Relaxed surfaces of ErTcSi (Pnma)

Miller indices refer to the conventional cell with roughly a = 7.2 Å, b = 3.6 Å, c = 8.2 Å. A slab's termination, or an adsorbate's site, needn't be the most stable one. Unless it was free, the lattice is the bulk crystal's, which may come from another functional.

A (101) slab (8 Er, 8 Si and 8 Tc atoms), relaxed in RPBE:
24
Lattice="3.6637 0 0 0 10.9979 0 0 0 24.6551" pbc="T T F"
Er 0.916 5.003 7.609
Si 2.748 2.839 7.804
Er 2.748 10.849 7.937
Tc 0.916 8.396 8.868
Si 2.748 6.691 8.991
Tc 0.916 2.032 9.25
Tc 2.748 4.251 9.983
Si 0.916 10.621 10.122
Tc 2.748 8.917 10.543
Er 0.916 6.442 11.203
Si 0.916 3.401 11.435
Er 2.748 1.237 11.614
Er 0.916 9.761 13.041
Si 2.748 7.597 13.22
Er 2.748 4.556 13.452
Tc 0.916 2.081 14.112
Si 2.748 0.377 14.533
Tc 0.916 6.747 14.673
Tc 2.748 8.966 15.405
Si 0.916 4.307 15.664
Tc 2.748 2.602 15.787
Er 0.916 0.149 16.718
Si 0.916 8.159 16.851
Er 2.748 5.995 17.046

A (101) slab with N added as an adsorbate (16 Er, 1 N, 16 Si and 16 Tc atoms), relaxed in RPBE with the first 30 atoms held:
49
Lattice="7.3275 0 0 0 10.9979 0 0 0 24.6551" pbc="T T F"
Er 0.916 5.003 6.359
Er 4.58 5.003 6.359
Si 2.748 2.839 6.554
Si 6.412 2.839 6.554
Er 2.748 10.849 6.687
Er 6.412 10.849 6.687
Tc 0.916 8.396 7.618
Tc 4.58 8.396 7.618
Si 2.748 6.691 7.741
Si 6.412 6.691 7.741
Tc 0.916 2.032 8
Tc 4.58 2.032 8
Tc 2.748 4.251 8.733
Tc 6.412 4.251 8.733
Si 0.916 10.621 8.872
Si 4.58 10.621 8.872
Tc 2.748 8.917 9.293
Tc 6.412 8.917 9.293
Er 0.916 6.442 9.953
Er 4.58 6.442 9.953
Si 0.916 3.401 10.185
Si 4.58 3.401 10.185
Er 2.748 1.237 10.364
Er 6.412 1.237 10.364
Er 0.916 9.761 11.791
Er 4.58 9.761 11.791
Si 2.748 7.597 11.97
Si 6.412 7.597 11.97
Er 2.748 4.556 12.202
Er 6.412 4.556 12.202
Tc 0.83 2.09 12.888
Tc 4.666 2.09 12.889
Si 2.748 0.393 13.283
Si 6.412 0.389 13.267
Tc 0.901 6.747 13.416
Tc 4.594 6.747 13.416
Tc 6.411 8.989 14.144
Tc 2.748 8.922 14.154
Tc 2.748 2.612 14.434
Si 0.898 4.292 14.396
Si 4.598 4.292 14.396
Tc 6.412 2.569 14.813
Er 0.876 0.124 15.544
Er 4.619 0.124 15.544
Si 0.91 8.146 15.594
Si 4.586 8.146 15.594
Er 2.748 5.971 15.758
Er 6.412 5.979 15.812
N 6.412 1.397 16.208

A (101) slab (16 Er, 16 Si and 16 Tc atoms), relaxed in RPBE with the first 30 atoms held:
48
Lattice="7.3275 0 0 0 10.9979 0 0 0 24.6551" pbc="T T F"
Er 0.916 5.003 6.359
Er 4.58 5.003 6.359
Si 2.748 2.839 6.554
Si 6.412 2.839 6.554
Er 2.748 10.849 6.687
Er 6.412 10.849 6.687
Tc 0.916 8.396 7.618
Tc 4.58 8.396 7.618
Si 2.748 6.691 7.741
Si 6.412 6.691 7.741
Tc 0.916 2.032 8
Tc 4.58 2.032 8
Tc 2.748 4.251 8.733
Tc 6.412 4.251 8.733
Si 0.916 10.621 8.872
Si 4.58 10.621 8.872
Tc 2.748 8.917 9.293
Tc 6.412 8.917 9.293
Er 0.916 6.442 9.953
Er 4.58 6.442 9.953
Si 0.916 3.401 10.185
Si 4.58 3.401 10.185
Er 2.748 1.237 10.364
Er 6.412 1.237 10.364
Er 0.916 9.761 11.791
Er 4.58 9.761 11.791
Si 2.748 7.597 11.97
Si 6.412 7.597 11.97
Er 2.748 4.556 12.202
Er 6.412 4.556 12.202
Tc 0.916 2.086 12.858
Tc 4.58 2.086 12.858
Si 2.748 0.381 13.279
Si 6.412 0.38 13.28
Tc 0.916 6.751 13.425
Tc 4.58 6.751 13.425
Tc 2.748 8.972 14.154
Tc 6.412 8.971 14.154
Si 0.916 4.312 14.414
Si 4.58 4.312 14.414
Tc 2.748 2.604 14.536
Tc 6.412 2.604 14.536
Er 0.916 0.16 15.468
Er 4.58 0.16 15.468
Si 0.916 8.169 15.598
Si 4.58 8.169 15.598
Er 2.748 6.003 15.797
Er 6.412 6.003 15.797
